Relaxed structures from a DFT study of Ru(C2H5)Cp(CO)2 adsorbed on Ru(0001) precovered with 1.3 (Cp) per nm²

They can include metastable forms and reference structures, such as a clean host or a free molecule. Learned potentials proposed many of the starting structures, and made any amorphous part.

A slab (C19H20O2Ru101), relaxed in rev-vdW-DF2 with the first 50 atoms held:
142
Lattice="13.5531 0 0 -6.7765 11.7373 0 0 0 27.5" pbc="T T F"
Ru 0 1.565 6
Ru 2.711 1.565 6
Ru 5.421 1.565 6
Ru 8.132 1.565 6
Ru 10.842 1.565 6
Ru -1.355 3.912 6
Ru 1.355 3.912 6
Ru 4.066 3.912 6
Ru 6.777 3.912 6
Ru 9.487 3.912 6
Ru -2.711 6.26 6
Ru 0 6.26 6
Ru 2.711 6.26 6
Ru 5.421 6.26 6
Ru 8.132 6.26 6
Ru -4.066 8.607 6
Ru -1.355 8.607 6
Ru 1.355 8.607 6
Ru 4.066 8.607 6
Ru 6.776 8.607 6
Ru -5.421 10.955 6
Ru -2.711 10.955 6
Ru 0 10.955 6
Ru 2.711 10.955 6
Ru 5.421 10.955 6
Ru 1.355 0.782 8.138
Ru 4.066 0.782 8.138
Ru 6.777 0.782 8.138
Ru 9.487 0.782 8.138
Ru 12.198 0.782 8.138
Ru 0 3.13 8.138
Ru 2.711 3.13 8.138
Ru 5.421 3.13 8.138
Ru 8.132 3.13 8.138
Ru 10.843 3.13 8.138
Ru -1.355 5.477 8.138
Ru 1.355 5.477 8.138
Ru 4.066 5.477 8.138
Ru 6.777 5.477 8.138
Ru 9.487 5.477 8.138
Ru -2.711 7.825 8.138
Ru 0 7.825 8.138
Ru 2.711 7.825 8.138
Ru 5.421 7.825 8.138
Ru 8.132 7.825 8.138
Ru -4.066 10.172 8.138
Ru -1.355 10.172 8.138
Ru 1.355 10.172 8.138
Ru 4.066 10.172 8.138
Ru 6.777 10.172 8.138
Ru 2.724 6.274 10.234
Ru -0.011 1.562 10.306
Ru 2.713 1.571 10.269
Ru 5.422 1.568 10.268
Ru 8.13 1.575 10.279
Ru 10.846 1.568 10.256
Ru -1.356 3.91 10.285
Ru 1.361 3.904 10.264
Ru 4.059 3.917 10.272
Ru 6.774 3.915 10.284
Ru 9.48 3.917 10.264
Ru -2.714 6.257 10.281
Ru 0.006 6.262 10.278
Ru 5.421 6.26 10.273
Ru 8.13 6.262 10.279
Ru -4.066 8.601 10.266
Ru -1.348 8.603 10.288
Ru 1.356 8.589 10.268
Ru 4.066 8.605 10.284
Ru 6.782 8.604 10.27
Ru 5.423 10.947 10.273
Ru -5.418 10.954 10.268
Ru -2.719 10.956 10.258
Ru -0.009 10.955 10.271
Ru 2.714 10.955 10.277
Ru 1.352 0.786 12.315
Ru 6.767 0.822 12.313
Ru 9.467 0.778 12.327
Ru 2.746 3.129 12.32
Ru 5.428 3.141 12.335
Ru 8.089 3.169 12.343
Ru -1.413 5.508 12.328
Ru 4.088 5.47 12.343
Ru 6.776 5.477 12.336
Ru 9.483 5.505 12.335
Ru -2.723 7.781 12.331
Ru 5.443 7.84 12.336
Ru 8.106 7.806 12.337
Ru 4.111 10.144 12.327
Ru 6.781 10.146 12.326
Ru -1.37 10.193 12.338
Ru 1.35 10.199 12.342
Ru 4.059 0.799 12.421
Ru 12.196 0.776 12.404
Ru 0.04 3.12 12.351
Ru 10.85 3.135 12.39
Ru 1.357 5.465 12.389
Ru 2.769 7.782 12.417
Ru -4.085 10.171 12.39
Ru -0.021 7.785 12.45
C 1.395 8.502 13.829
C 0.803 4.915 14.176
O 1.422 9.628 14.433
C 4.805 0.196 14.519
C 3.377 0.344 14.547
C 11.01 0.285 14.49
C 9.647 0.807 14.471
C 11.938 1.382 14.538
C 9.758 2.255 14.47
C 11.148 2.632 14.522
C -2.912 9.786 14.475
C -1.641 10.501 14.465
C -3.997 10.731 14.527
O 0.362 3.87 14.643
H 8.938 2.921 14.759
Ru 1.621 6.665 14.819
H -3.01 8.742 14.787
H 4.472 11.002 14.805
H 8.804 0.263 14.899
H 5.499 0.949 14.895
H 4.537 5.535 14.877
H -0.85 7.876 14.894
H -0.743 10.106 14.946
H 2.864 1.209 14.967
H -0.629 1.324 15
H 11.5 3.543 15.002
H -4.963 10.507 14.981
H -1.744 5.64 15.092
H 4.197 8.181 15.281
C 3.769 5.993 15.506
C -0.361 7.219 15.627
C 3.601 7.394 15.739
C -1.316 6.104 16
H 2.624 4.227 16.279
C 2.78 5.303 16.266
H -0.111 7.848 16.495
H -0.854 5.301 16.595
H -2.169 6.506 16.579
C 2.518 7.572 16.651
C 2.006 6.268 16.974
H 2.152 8.523 17.029
H 1.187 6.05 17.654

A slab (C19H20O2Ru101), relaxed in rev-vdW-DF2 with the first 50 atoms held:
142
Lattice="13.5531 0 0 -6.7765 11.7373 0 0 0 27.5" pbc="T T F"
Ru 0 1.565 6
Ru 2.711 1.565 6
Ru 5.421 1.565 6
Ru 8.132 1.565 6
Ru 10.842 1.565 6
Ru -1.355 3.912 6
Ru 1.355 3.912 6
Ru 4.066 3.912 6
Ru 6.777 3.912 6
Ru 9.487 3.912 6
Ru -2.711 6.26 6
Ru 0 6.26 6
Ru 2.711 6.26 6
Ru 5.421 6.26 6
Ru 8.132 6.26 6
Ru -4.066 8.607 6
Ru -1.355 8.607 6
Ru 1.355 8.607 6
Ru 4.066 8.607 6
Ru 6.776 8.607 6
Ru -5.421 10.955 6
Ru -2.711 10.955 6
Ru 0 10.955 6
Ru 2.711 10.955 6
Ru 5.421 10.955 6
Ru 1.355 0.782 8.138
Ru 4.066 0.782 8.138
Ru 6.777 0.782 8.138
Ru 9.487 0.782 8.138
Ru 12.198 0.782 8.138
Ru 0 3.13 8.138
Ru 2.711 3.13 8.138
Ru 5.421 3.13 8.138
Ru 8.132 3.13 8.138
Ru 10.843 3.13 8.138
Ru -1.355 5.477 8.138
Ru 1.355 5.477 8.138
Ru 4.066 5.477 8.138
Ru 6.777 5.477 8.138
Ru 9.487 5.477 8.138
Ru -2.711 7.825 8.138
Ru 0 7.825 8.138
Ru 2.711 7.825 8.138
Ru 5.421 7.825 8.138
Ru 8.132 7.825 8.138
Ru -4.066 10.172 8.138
Ru -1.355 10.172 8.138
Ru 1.355 10.172 8.138
Ru 4.066 10.172 8.138
Ru 6.777 10.172 8.138
Ru 4.074 3.919 10.239
Ru 0.004 1.565 10.285
Ru 2.714 1.571 10.266
Ru 5.419 1.569 10.274
Ru 8.128 1.569 10.265
Ru 10.842 1.567 10.252
Ru -1.351 3.91 10.28
Ru 1.351 3.913 10.264
Ru 6.769 3.902 10.284
Ru 9.484 3.91 10.283
Ru -2.708 6.252 10.266
Ru 0 6.263 10.268
Ru 2.718 6.256 10.278
Ru 5.42 6.256 10.285
Ru 8.138 6.259 10.273
Ru -4.056 8.609 10.259
Ru -1.359 8.6 10.27
Ru 1.359 8.605 10.278
Ru 4.065 8.608 10.279
Ru 6.776 8.61 10.272
Ru -5.423 10.959 10.283
Ru -2.713 10.955 10.269
Ru 0.005 10.952 10.283
Ru 2.71 10.954 10.259
Ru 5.415 10.958 10.284
Ru 4.121 0.765 12.334
Ru 6.782 0.765 12.325
Ru 8.153 3.116 12.324
Ru -0.016 3.166 12.32
Ru 10.845 3.166 12.334
Ru 9.516 5.428 12.329
Ru -1.327 5.451 12.335
Ru 1.324 5.503 12.333
Ru 0.026 7.818 12.333
Ru 2.708 7.803 12.328
Ru 5.401 7.819 12.319
Ru 8.12 7.829 12.334
Ru -1.323 10.201 12.318
Ru 1.326 10.155 12.332
Ru 6.764 10.177 12.313
Ru 1.372 0.78 12.351
Ru 9.485 0.785 12.363
Ru 12.217 0.793 12.402
Ru 2.681 3.167 12.412
Ru 4.032 5.479 12.371
Ru 6.808 5.484 12.356
Ru -2.683 7.822 12.372
Ru 4.073 10.139 12.431
Ru -4.059 10.15 12.409
Ru 5.413 3.115 12.458
C 2.714 2.173 14.074
C 5.697 4.255 14.062
C -4.025 7.362 14.445
C 12.207 0.15 14.512
C 9.853 0.459 14.479
C 11.153 1.132 14.483
O 6.581 5.007 14.517
C 8.297 8.132 14.472
C -2.89 8.258 14.506
C -4.861 9.551 14.517
C -3.43 9.631 14.544
C 4.783 10.554 14.527
C 3.359 10.753 14.515
O 2.115 1.2 14.553
H 9.574 6.306 14.732
H 5.079 1.251 14.767
H 11.28 2.165 14.816
Ru 3.886 3.718 14.84
H 1.428 5.539 14.912
H 2.641 10.026 14.898
H -5.506 10.345 14.896
H 13.182 0.345 14.961
H 8.996 0.883 15.01
H 7.393 7.751 14.953
H -1.949 7.985 14.986
H 5.259 9.674 14.965
H -2.88 10.475 14.963
H 3.846 6.727 15.123
C 2.258 5.195 15.534
C 4.918 1.931 15.622
H 7.001 2.569 15.615
C 3.534 5.827 15.65
H 4.183 1.452 16.287
C 6.245 2.179 16.315
C 2.244 4.054 16.393
H 1.421 3.352 16.509
C 4.315 5.067 16.582
H 6.637 1.231 16.728
H 5.337 5.283 16.881
C 3.509 3.982 17.044
H 6.174 2.892 17.152
H 3.813 3.226 17.762

A slab (C19H20O2Ru101), relaxed in rev-vdW-DF2 with the first 50 atoms held:
142
Lattice="13.5531 0 0 -6.7765 11.7373 0 0 0 27.5" pbc="T T F"
Ru 0 1.565 6
Ru 2.711 1.565 6
Ru 5.421 1.565 6
Ru 8.132 1.565 6
Ru 10.842 1.565 6
Ru -1.355 3.912 6
Ru 1.355 3.912 6
Ru 4.066 3.912 6
Ru 6.777 3.912 6
Ru 9.487 3.912 6
Ru -2.711 6.26 6
Ru 0 6.26 6
Ru 2.711 6.26 6
Ru 5.421 6.26 6
Ru 8.132 6.26 6
Ru -4.066 8.607 6
Ru -1.355 8.607 6
Ru 1.355 8.607 6
Ru 4.066 8.607 6
Ru 6.776 8.607 6
Ru -5.421 10.955 6
Ru -2.711 10.955 6
Ru 0 10.955 6
Ru 2.711 10.955 6
Ru 5.421 10.955 6
Ru 1.355 0.782 8.138
Ru 4.066 0.782 8.138
Ru 6.777 0.782 8.138
Ru 9.487 0.782 8.138
Ru 12.198 0.782 8.138
Ru 0 3.13 8.138
Ru 2.711 3.13 8.138
Ru 5.421 3.13 8.138
Ru 8.132 3.13 8.138
Ru 10.843 3.13 8.138
Ru -1.355 5.477 8.138
Ru 1.355 5.477 8.138
Ru 4.066 5.477 8.138
Ru 6.777 5.477 8.138
Ru 9.487 5.477 8.138
Ru -2.711 7.825 8.138
Ru 0 7.825 8.138
Ru 2.711 7.825 8.138
Ru 5.421 7.825 8.138
Ru 8.132 7.825 8.138
Ru -4.066 10.172 8.138
Ru -1.355 10.172 8.138
Ru 1.355 10.172 8.138
Ru 4.066 10.172 8.138
Ru 6.777 10.172 8.138
Ru 9.483 3.913 10.248
Ru 2.701 10.963 10.246
Ru 2.71 1.542 10.279
Ru 0.02 1.559 10.302
Ru 5.42 1.566 10.27
Ru 8.13 1.565 10.274
Ru 10.847 1.563 10.267
Ru -1.354 3.911 10.26
Ru 1.346 3.922 10.273
Ru 4.07 3.914 10.269
Ru 6.779 3.912 10.271
Ru -2.712 6.255 10.271
Ru 0.003 6.264 10.278
Ru 2.713 6.264 10.269
Ru 5.417 6.258 10.276
Ru 8.137 6.257 10.277
Ru -4.063 8.604 10.268
Ru -1.36 8.61 10.277
Ru 1.358 8.614 10.277
Ru 4.065 8.607 10.252
Ru 6.777 8.609 10.278
Ru -5.397 10.971 10.284
Ru -2.724 10.967 10.267
Ru -0.008 10.958 10.275
Ru 5.422 10.958 10.276
Ru 6.772 0.801 12.327
Ru 9.474 0.805 12.329
Ru 12.202 0.799 12.319
Ru 0.001 3.13 12.329
Ru 5.47 3.149 12.323
Ru 8.112 3.104 12.329
Ru 2.711 3.198 12.338
Ru 1.364 5.488 12.308
Ru 4.091 5.47 12.319
Ru 6.749 5.485 12.326
Ru -2.701 7.842 12.32
Ru -0.014 7.835 12.317
Ru 5.439 7.783 12.317
Ru 8.12 7.797 12.312
Ru 6.738 10.149 12.336
Ru -1.381 10.18 12.331
Ru 4.058 10.183 12.336
Ru 4.12 0.797 12.437
Ru 10.845 3.119 12.353
Ru -1.325 5.489 12.435
Ru 9.481 5.484 12.4
Ru 2.72 7.801 12.431
Ru -4.044 10.107 12.446
Ru 1.342 10.182 12.393
Ru 1.352 0.793 12.511
C 2.913 1.705 13.935
C -5.404 10.648 13.936
O 2.957 2.866 14.437
O 7.148 10.063 14.444
C 2.65 10.557 14.446
C 10.998 3.552 14.472
C 9.757 4.327 14.471
C -1.456 4.533 14.512
C 10.067 5.735 14.516
C -2.012 5.857 14.54
C 2.104 8.273 14.542
C 3.534 8.387 14.511
C 1.532 9.637 14.507
C 3.899 9.812 14.461
H 8.8 3.913 14.799
H -1.628 9.607 14.751
H 2.578 11.603 14.76
Ru -3.933 11.668 14.827
H -0.463 4.285 14.897
H 4.213 7.62 14.888
H 4.807 10.196 14.932
H 0.432 1.222 14.968
H 11.07 2.601 15.006
H 9.407 6.472 14.977
H -1.503 6.716 14.979
H 1.579 7.424 14.981
H 0.609 9.889 15.03
H 5.788 0.459 15.282
C -2.152 10.279 15.436
C -1.805 11.636 15.733
C 1.045 0.839 15.797
H -3.807 8.966 16.202
C -3.289 9.922 16.223
H -6.255 11.706 16.214
H 1.848 2.768 16.428
C 4.034 0.393 16.681
C 1.258 1.931 16.827
C -3.66 11.06 16.983
H 4.026 1.39 17.111
H 0.274 2.339 17.125
H -4.483 11.106 17.69
H 1.741 1.577 17.751

A slab (C19H20O2Ru101), relaxed in rev-vdW-DF2 with the first 50 atoms held:
142
Lattice="13.5531 0 0 -6.7765 11.7373 0 0 0 27.5" pbc="T T F"
Ru 0 1.565 6
Ru 2.711 1.565 6
Ru 5.421 1.565 6
Ru 8.132 1.565 6
Ru 10.842 1.565 6
Ru -1.355 3.912 6
Ru 1.355 3.912 6
Ru 4.066 3.912 6
Ru 6.777 3.912 6
Ru 9.487 3.912 6
Ru -2.711 6.26 6
Ru 0 6.26 6
Ru 2.711 6.26 6
Ru 5.421 6.26 6
Ru 8.132 6.26 6
Ru -4.066 8.607 6
Ru -1.355 8.607 6
Ru 1.355 8.607 6
Ru 4.066 8.607 6
Ru 6.776 8.607 6
Ru -5.421 10.955 6
Ru -2.711 10.955 6
Ru 0 10.955 6
Ru 2.711 10.955 6
Ru 5.421 10.955 6
Ru 1.355 0.782 8.138
Ru 4.066 0.782 8.138
Ru 6.777 0.782 8.138
Ru 9.487 0.782 8.138
Ru 12.198 0.782 8.138
Ru 0 3.13 8.138
Ru 2.711 3.13 8.138
Ru 5.421 3.13 8.138
Ru 8.132 3.13 8.138
Ru 10.843 3.13 8.138
Ru -1.355 5.477 8.138
Ru 1.355 5.477 8.138
Ru 4.066 5.477 8.138
Ru 6.777 5.477 8.138
Ru 9.487 5.477 8.138
Ru -2.711 7.825 8.138
Ru 0 7.825 8.138
Ru 2.711 7.825 8.138
Ru 5.421 7.825 8.138
Ru 8.132 7.825 8.138
Ru -4.066 10.172 8.138
Ru -1.355 10.172 8.138
Ru 1.355 10.172 8.138
Ru 4.066 10.172 8.138
Ru 6.777 10.172 8.138
Ru 4.074 3.919 10.239
Ru 0.004 1.565 10.285
Ru 2.714 1.57 10.267
Ru 5.419 1.569 10.274
Ru 8.128 1.569 10.265
Ru 10.842 1.567 10.252
Ru -1.351 3.91 10.28
Ru 1.351 3.913 10.264
Ru 6.769 3.902 10.284
Ru 9.483 3.909 10.283
Ru -2.709 6.252 10.267
Ru 0 6.262 10.267
Ru 2.718 6.256 10.278
Ru 5.42 6.256 10.284
Ru 8.138 6.258 10.272
Ru -4.057 8.609 10.259
Ru -1.358 8.601 10.27
Ru 1.359 8.605 10.278
Ru 4.066 8.608 10.279
Ru 6.777 8.61 10.273
Ru -5.422 10.958 10.284
Ru -2.712 10.956 10.269
Ru 0.005 10.952 10.283
Ru 2.711 10.954 10.259
Ru 5.416 10.958 10.284
Ru 4.121 0.765 12.334
Ru 6.782 0.765 12.325
Ru 8.154 3.115 12.324
Ru -0.017 3.166 12.32
Ru 10.845 3.166 12.334
Ru -1.327 5.45 12.334
Ru 9.513 5.427 12.329
Ru 1.323 5.503 12.332
Ru 0.027 7.818 12.332
Ru 2.707 7.803 12.328
Ru 5.402 7.819 12.319
Ru 8.12 7.829 12.339
Ru -1.323 10.203 12.319
Ru 1.326 10.155 12.332
Ru 6.763 10.176 12.312
Ru 1.372 0.779 12.352
Ru 9.486 0.784 12.365
Ru 12.217 0.793 12.4
Ru 2.682 3.168 12.413
Ru 4.032 5.478 12.372
Ru 6.807 5.484 12.355
Ru -2.682 7.821 12.363
Ru -4.06 10.15 12.412
Ru 4.073 10.138 12.432
Ru 5.412 3.115 12.457
C 2.712 2.175 14.077
C 5.701 4.255 14.059
C -4.081 7.353 14.44
C 12.21 0.151 14.51
C 9.855 0.446 14.48
C 11.15 1.127 14.483
O 6.586 5.005 14.514
C -2.906 8.201 14.496
C 8.278 8.173 14.479
C -4.822 9.576 14.525
C -3.39 9.593 14.543
C 4.795 10.551 14.526
C 3.369 10.741 14.516
O 2.109 1.205 14.556
H 9.477 6.294 14.723
H 5.043 1.228 14.772
H 11.272 2.16 14.815
Ru 3.89 3.717 14.84
H 1.375 5.424 14.948
H 2.657 10.01 14.903
H -5.43 10.393 14.916
H 13.185 0.351 14.958
H 8.996 0.864 15.013
H 7.357 7.827 14.955
H -1.981 7.887 14.983
H 5.277 9.675 14.962
H -2.8 10.415 14.95
H 3.74 6.732 15.08
H 7.013 2.509 15.534
C 4.918 1.926 15.619
C 2.234 5.135 15.558
C 3.483 5.826 15.627
H 4.194 1.471 16.312
C 6.268 2.165 16.268
C 2.294 4.012 16.44
H 1.506 3.278 16.594
C 4.322 5.118 16.551
H 6.649 1.222 16.705
H 5.343 5.38 16.814
H 6.239 2.91 17.078
C 3.578 4.01 17.056
H 3.937 3.282 17.778

A slab (C19H20O2Ru101), relaxed in rev-vdW-DF2 with the first 50 atoms held:
142
Lattice="13.5531 0 0 -6.7765 11.7373 0 0 0 27.5" pbc="T T F"
Ru 0 1.565 6
Ru 2.711 1.565 6
Ru 5.421 1.565 6
Ru 8.132 1.565 6
Ru 10.842 1.565 6
Ru -1.355 3.912 6
Ru 1.355 3.912 6
Ru 4.066 3.912 6
Ru 6.777 3.912 6
Ru 9.487 3.912 6
Ru -2.711 6.26 6
Ru 0 6.26 6
Ru 2.711 6.26 6
Ru 5.421 6.26 6
Ru 8.132 6.26 6
Ru -4.066 8.607 6
Ru -1.355 8.607 6
Ru 1.355 8.607 6
Ru 4.066 8.607 6
Ru 6.776 8.607 6
Ru -5.421 10.955 6
Ru -2.711 10.955 6
Ru 0 10.955 6
Ru 2.711 10.955 6
Ru 5.421 10.955 6
Ru 1.355 0.782 8.138
Ru 4.066 0.782 8.138
Ru 6.777 0.782 8.138
Ru 9.487 0.782 8.138
Ru 12.198 0.782 8.138
Ru 0 3.13 8.138
Ru 2.711 3.13 8.138
Ru 5.421 3.13 8.138
Ru 8.132 3.13 8.138
Ru 10.843 3.13 8.138
Ru -1.355 5.477 8.138
Ru 1.355 5.477 8.138
Ru 4.066 5.477 8.138
Ru 6.777 5.477 8.138
Ru 9.487 5.477 8.138
Ru -2.711 7.825 8.138
Ru 0 7.825 8.138
Ru 2.711 7.825 8.138
Ru 5.421 7.825 8.138
Ru 8.132 7.825 8.138
Ru -4.066 10.172 8.138
Ru -1.355 10.172 8.138
Ru 1.355 10.172 8.138
Ru 4.066 10.172 8.138
Ru 6.777 10.172 8.138
Ru 2.706 10.951 10.243
Ru 0 1.564 10.282
Ru 2.712 1.558 10.272
Ru 5.412 1.566 10.26
Ru 8.136 1.573 10.269
Ru 10.848 1.566 10.263
Ru -1.353 3.914 10.275
Ru 1.355 3.916 10.286
Ru 4.07 3.911 10.27
Ru 6.783 3.92 10.277
Ru 9.492 3.918 10.287
Ru -2.71 6.264 10.271
Ru 0 6.261 10.271
Ru 2.709 6.261 10.282
Ru 5.425 6.263 10.272
Ru 8.135 6.264 10.28
Ru -4.065 8.605 10.281
Ru -1.358 8.604 10.283
Ru 1.355 8.603 10.273
Ru 4.068 8.607 10.276
Ru 6.776 8.608 10.279
Ru -5.42 10.957 10.269
Ru -2.713 10.953 10.266
Ru -0.004 10.955 10.276
Ru 5.42 10.952 10.27
Ru 1.37 0.78 12.332
Ru 6.776 0.771 12.335
Ru 9.506 0.791 12.348
Ru 0.024 3.147 12.336
Ru 2.673 3.145 12.323
Ru 8.167 3.172 12.33
Ru 10.843 3.163 12.332
Ru -1.353 5.478 12.341
Ru 1.354 5.481 12.343
Ru 4.052 5.497 12.33
Ru 6.781 5.504 12.348
Ru 9.505 5.473 12.338
Ru -2.699 7.825 12.34
Ru 0.008 7.827 12.342
Ru 2.707 7.796 12.335
Ru 5.415 7.805 12.328
Ru -1.361 10.128 12.326
Ru 1.336 10.133 12.329
Ru -4.083 10.171 12.333
Ru 6.81 10.166 12.33
Ru 4.059 0.773 12.438
Ru 12.229 0.79 12.428
Ru 5.409 3.146 12.367
Ru 8.139 7.829 12.357
Ru 4.067 10.157 12.384
C 6.469 2.278 14.433
C 4.998 0.454 14.534
C 9.953 0.741 14.465
C 6.422 0.823 14.464
C 11.376 1.124 14.521
C 5.126 2.808 14.507
H 6.961 5.401 14.543
C 4.494 10.504 14.505
C 3.146 11.018 14.452
C 5.398 11.671 14.538
C 4.213 1.651 14.558
H 7.972 7.743 14.63
H 7.355 2.859 14.717
H 2.277 10.432 14.769
H 11.711 2.086 14.912
H -2.115 11.235 14.932
H 7.183 0.229 14.973
H 9.198 1.323 14.998
H 3.207 1.715 14.974
H 4.888 3.763 14.979
H 4.741 9.556 14.982
H 6.404 11.623 14.956
H -2.918 8.596 15.166
H 9.085 6.492 15.278
H -4.726 10.585 15.288
C 6.987 6.009 15.493
C 8.125 7.002 15.46
H 5.999 6.485 15.584
C -3.278 9.066 16.083
C -4.253 10.108 16.148
H 7.099 5.27 16.304
Ru 8.423 8.277 17.175
C 6.591 8.568 17.272
C -2.892 8.728 17.407
O 5.455 8.795 17.357
C -4.449 10.428 17.536
H -2.161 7.972 17.684
H -5.124 11.188 17.924
C 8.271 6.786 18.281
C -3.615 9.582 18.313
O 8.209 5.875 18.997
H -3.533 9.581 19.396

A slab (C19H20O2Ru101), relaxed in rev-vdW-DF2 with the first 50 atoms held:
142
Lattice="13.5531 0 0 -6.7765 11.7373 0 0 0 30" pbc="T T F"
Ru 0 1.565 6
Ru 2.711 1.565 6
Ru 5.421 1.565 6
Ru 8.132 1.565 6
Ru 10.842 1.565 6
Ru -1.355 3.912 6
Ru 1.355 3.912 6
Ru 4.066 3.912 6
Ru 6.777 3.912 6
Ru 9.487 3.912 6
Ru -2.711 6.26 6
Ru 0 6.26 6
Ru 2.711 6.26 6
Ru 5.421 6.26 6
Ru 8.132 6.26 6
Ru -4.066 8.607 6
Ru -1.355 8.607 6
Ru 1.355 8.607 6
Ru 4.066 8.607 6
Ru 6.776 8.607 6
Ru -5.421 10.955 6
Ru -2.711 10.955 6
Ru 0 10.955 6
Ru 2.711 10.955 6
Ru 5.421 10.955 6
Ru 1.355 0.782 8.138
Ru 4.066 0.782 8.138
Ru 6.777 0.782 8.138
Ru 9.487 0.782 8.138
Ru 12.198 0.782 8.138
Ru 0 3.13 8.138
Ru 2.711 3.13 8.138
Ru 5.421 3.13 8.138
Ru 8.132 3.13 8.138
Ru 10.843 3.13 8.138
Ru -1.355 5.477 8.138
Ru 1.355 5.477 8.138
Ru 4.066 5.477 8.138
Ru 6.777 5.477 8.138
Ru 9.487 5.477 8.138
Ru -2.711 7.825 8.138
Ru 0 7.825 8.138
Ru 2.711 7.825 8.138
Ru 5.421 7.825 8.138
Ru 8.132 7.825 8.138
Ru -4.066 10.172 8.138
Ru -1.355 10.172 8.138
Ru 1.355 10.172 8.138
Ru 4.066 10.172 8.138
Ru 6.777 10.172 8.138
Ru 2.705 10.95 10.242
Ru 0 1.564 10.283
Ru 2.71 1.559 10.272
Ru 5.413 1.567 10.259
Ru 8.135 1.572 10.271
Ru 10.847 1.567 10.266
Ru -1.355 3.915 10.277
Ru 1.354 3.916 10.286
Ru 4.069 3.913 10.271
Ru 6.784 3.921 10.271
Ru 9.492 3.918 10.289
Ru -2.71 6.266 10.274
Ru -0.001 6.261 10.272
Ru 2.709 6.261 10.281
Ru 5.427 6.262 10.272
Ru 8.132 6.264 10.279
Ru -4.062 8.607 10.278
Ru -1.359 8.604 10.284
Ru 1.354 8.603 10.274
Ru 4.067 8.607 10.273
Ru 6.776 8.609 10.277
Ru -5.419 10.957 10.271
Ru -2.714 10.953 10.267
Ru -0.006 10.956 10.276
Ru 5.419 10.953 10.269
Ru 1.369 0.781 12.33
Ru 6.771 0.772 12.337
Ru 0.023 3.148 12.336
Ru 2.673 3.146 12.323
Ru 8.158 3.181 12.334
Ru 10.841 3.164 12.333
Ru -1.354 5.478 12.341
Ru 1.353 5.482 12.343
Ru 4.061 5.496 12.331
Ru 6.787 5.516 12.342
Ru 9.486 5.482 12.346
Ru -2.711 7.826 12.347
Ru 0.011 7.829 12.342
Ru 2.706 7.799 12.335
Ru 5.429 7.796 12.334
Ru 8.137 7.827 12.342
Ru -1.361 10.128 12.327
Ru 1.334 10.134 12.329
Ru -4.084 10.163 12.338
Ru 6.812 10.162 12.33
Ru 4.058 0.776 12.433
Ru 9.505 0.79 12.352
Ru 12.226 0.793 12.429
Ru 5.412 3.15 12.368
Ru 4.069 10.159 12.376
C 6.449 2.278 14.429
C 4.973 0.456 14.54
C 6.399 0.822 14.464
C 9.964 0.796 14.472
C 11.4 1.13 14.529
C 5.107 2.808 14.503
C 4.435 10.515 14.498
C 3.104 11.081 14.45
C 5.379 11.649 14.538
C 4.191 1.655 14.56
H 7.331 2.857 14.726
H 2.214 10.522 14.756
H 11.77 2.077 14.927
H -2.146 11.234 14.93
H 6.386 11.56 14.946
H 7.16 0.235 14.982
H 9.219 1.41 14.98
H 3.183 1.721 14.97
H 4.875 3.767 14.969
H 4.648 9.558 14.976
H 9.902 3.502 16.903
H 7.838 5.23 16.991
C 8.882 3.262 17.194
C 7.796 4.173 17.245
C 8.396 1.968 17.602
H 8.981 1.054 17.66
C 6.628 3.454 17.683
H 5.63 3.865 17.803
C 7.007 2.096 17.882
H 6.353 1.297 18.224
Ru 8.164 3.397 19.379
H 5.164 2.317 20.12
C 9.761 3.152 20.296
C 7.808 4.924 20.375
H 7.401 1.206 20.694
O 10.773 2.991 20.84
C 7.198 2.259 20.946
O 7.577 5.89 20.973
C 5.703 2.519 21.059
H 5.487 3.561 21.34
H 5.254 1.873 21.834
H 7.687 2.458 21.909
